Relaxed structures: Tl2ZnF4

In Tl2ZnF4, every Zn atom was replaced by Mg, Ca or Cd. Each began in the structure of Tl2ZnF4, and the atoms and the lattice relaxed within its symmetry.

Tl2ZnF4 (I4/mmm), relaxed in rev-vdW-DF2 (Quantum ESPRESSO):
{"group": "I4/mmm", "cell": {"a": 4.137, "c": 13.905}, "sites": [["F", "4c", 0, 0.5, 0], ["F", "4e", 0, 0, 0.1454], ["Tl", "4e", 0, 0, 0.3515], ["Zn", "2a", 0, 0, 0]]}

Tl2ZnF4 (I4/mmm), relaxed in HSEsol (our DFT code):
{"group": "I4/mmm", "cell": {"a": 4.075, "c": 13.91}, "sites": [["F", "4c", 0, 0.5, 0], ["F", "4e", 0, 0, 0.1425], ["Tl", "4e", 0, 0, 0.3522], ["Zn", "2a", 0, 0, 0]]}

Tl2MgF4 (I4/mmm), relaxed in PBEsol (our DFT code):
{"group": "I4/mmm", "cell": {"a": 4.005, "c": 14.071}, "sites": [["F", "4c", 0, 0.5, 0], ["F", "4e", 0, 0, 0.1415], ["Mg", "2a", 0, 0, 0], ["Tl", "4e", 0, 0, 0.349]]}

Tl2MgF4 (I4/mmm), relaxed in HSEsol (our DFT code):
{"group": "I4/mmm", "cell": {"a": 3.976, "c": 14.239}, "sites": [["F", "4c", 0, 0.5, 0], ["F", "4e", 0, 0, 0.138], ["Mg", "2a", 0, 0, 0], ["Tl", "4e", 0, 0, 0.3502]]}

Tl2MgF4 (I4/mmm), relaxed in HSE06 (VASP):
{"group": "I4/mmm", "cell": {"a": 4.026, "c": 14.691}, "sites": [["F", "4c", 0, 0.5, 0], ["F", "4e", 0, 0, 0.1348], ["Mg", "2a", 0, 0, 0], ["Tl", "4e", 0, 0, 0.352]]}

Tl2MgF4 (I4/mmm), relaxed in LDA (CP2K):
{"group": "I4/mmm", "cell": {"a": 3.963, "c": 13.727}, "sites": [["F", "4c", 0, 0.5, 0], ["F", "4e", 0, 0, 0.1445], ["Mg", "2a", 0, 0, 0], ["Tl", "4e", 0, 0, 0.3477]]}

Tl2CaF4 (I4/mmm), unstable to distortion according to a learned potential, relaxed in PBEsol (our DFT code):
{"group": "I4/mmm", "cell": {"a": 4.409, "c": 13.677}, "sites": [["Ca", "2a", 0, 0, 0], ["F", "4c", 0, 0.5, 0], ["F", "4e", 0, 0, 0.1641], ["Tl", "4e", 0, 0, 0.3496]]}

Tl2CaF4 (I4/mmm), unstable to distortion according to a learned potential, relaxed in HSEsol (our DFT code):
{"group": "I4/mmm", "cell": {"a": 4.404, "c": 13.676}, "sites": [["Ca", "2a", 0, 0, 0], ["F", "4c", 0, 0.5, 0], ["F", "4e", 0, 0, 0.1637], ["Tl", "4e", 0, 0, 0.349]]}

Tl2CaF4 (I4/mmm), unstable to distortion according to a learned potential, relaxed in HSE06 (VASP):
{"group": "I4/mmm", "cell": {"a": 4.477, "c": 13.941}, "sites": [["Ca", "2a", 0, 0, 0], ["F", "4c", 0, 0.5, 0], ["F", "4e", 0, 0, 0.163], ["Tl", "4e", 0, 0, 0.3482]]}

Tl2CaF4 (I4/mmm), unstable to distortion according to a learned potential, relaxed in LDA (CP2K):
{"group": "I4/mmm", "cell": {"a": 4.345, "c": 13.471}, "sites": [["Ca", "2a", 0, 0, 0], ["F", "4c", 0, 0.5, 0], ["F", "4e", 0, 0, 0.1648], ["Tl", "4e", 0, 0, 0.3505]]}

Tl2CdF4 (I4/mmm), unstable to distortion according to a learned potential, relaxed in PBEsol (our DFT code):
{"group": "I4/mmm", "cell": {"a": 4.403, "c": 13.548}, "sites": [["Cd", "2a", 0, 0, 0], ["F", "4c", 0, 0.5, 0], ["F", "4e", 0, 0, 0.1635], ["Tl", "4e", 0, 0, 0.3529]]}

Tl2CdF4 (I4/mmm), unstable to distortion according to a learned potential, relaxed in rev-vdW-DF2 (Quantum ESPRESSO):
{"group": "I4/mmm", "cell": {"a": 4.424, "c": 13.744}, "sites": [["Cd", "2a", 0, 0, 0], ["F", "4c", 0, 0.5, 0], ["F", "4e", 0, 0, 0.1634], ["Tl", "4e", 0, 0, 0.352]]}

Tl2CdF4 (I4/mmm), unstable to distortion according to a learned potential, relaxed in HSEsol (our DFT code):
{"group": "I4/mmm", "cell": {"a": 4.383, "c": 13.569}, "sites": [["Cd", "2a", 0, 0, 0], ["F", "4c", 0, 0.5, 0], ["F", "4e", 0, 0, 0.1624], ["Tl", "4e", 0, 0, 0.3517]]}

Tl2CdF4 (I4/mmm), unstable to distortion according to a learned potential, relaxed in HSE06 (VASP):
{"group": "I4/mmm", "cell": {"a": 4.465, "c": 13.836}, "sites": [["Cd", "2a", 0, 0, 0], ["F", "4c", 0, 0.5, 0], ["F", "4e", 0, 0, 0.1618], ["Tl", "4e", 0, 0, 0.351]]}

Tl2CdF4 (I4/mmm), unstable to distortion according to a learned potential, relaxed in LDA (CP2K):
{"group": "I4/mmm", "cell": {"a": 4.35, "c": 13.341}, "sites": [["Cd", "2a", 0, 0, 0], ["F", "4c", 0, 0.5, 0], ["F", "4e", 0, 0, 0.1651], ["Tl", "4e", 0, 0, 0.3537]]}

Tl2CdF4 (I4/mmm), held on the lattice of Tl2ZnF4, relaxed in r2SCAN (our DFT code):
{"group": "I4/mmm", "cell": {"a": 4.099, "c": 13.959}, "sites": [["Cd", "2a", 0, 0, 0], ["F", "4c", 0, 0.5, 0], ["F", "4e", 0, 0, 0.1641], ["Tl", "4e", 0, 0, 0.3469]]}

Tl2CdF4 (I4/mmm), held on the lattice of Tl2ZnF4, relaxed in PBEsol (our DFT code):
{"group": "I4/mmm", "cell": {"a": 4.102, "c": 13.791}, "sites": [["Cd", "2a", 0, 0, 0], ["F", "4c", 0, 0.5, 0], ["F", "4e", 0, 0, 0.1653], ["Tl", "4e", 0, 0, 0.3478]]}

Tl2CdF4 (I4/mmm), held on the lattice of Tl2ZnF4, relaxed in HSEsol (our DFT code):
{"group": "I4/mmm", "cell": {"a": 4.075, "c": 13.915}, "sites": [["Cd", "2a", 0, 0, 0], ["F", "4c", 0, 0.5, 0], ["F", "4e", 0, 0, 0.1639], ["Tl", "4e", 0, 0, 0.3465]]}

Tl2CdF4 (I4/mmm), held on the lattice of Tl2ZnF4, relaxed in HSE06 (VASP):
{"group": "I4/mmm", "cell": {"a": 4.153, "c": 14.229}, "sites": [["Cd", "2a", 0, 0, 0], ["F", "4c", 0, 0.5, 0], ["F", "4e", 0, 0, 0.1632], ["Tl", "4e", 0, 0, 0.3459]]}

Tl2CdF4 (I4/mmm), held on the lattice of Tl2ZnF4, relaxed in LDA (CP2K):
{"group": "I4/mmm", "cell": {"a": 4.037, "c": 13.554}, "sites": [["Cd", "2a", 0, 0, 0], ["F", "4c", 0, 0.5, 0], ["F", "4e", 0, 0, 0.1666], ["Tl", "4e", 0, 0, 0.3486]]}
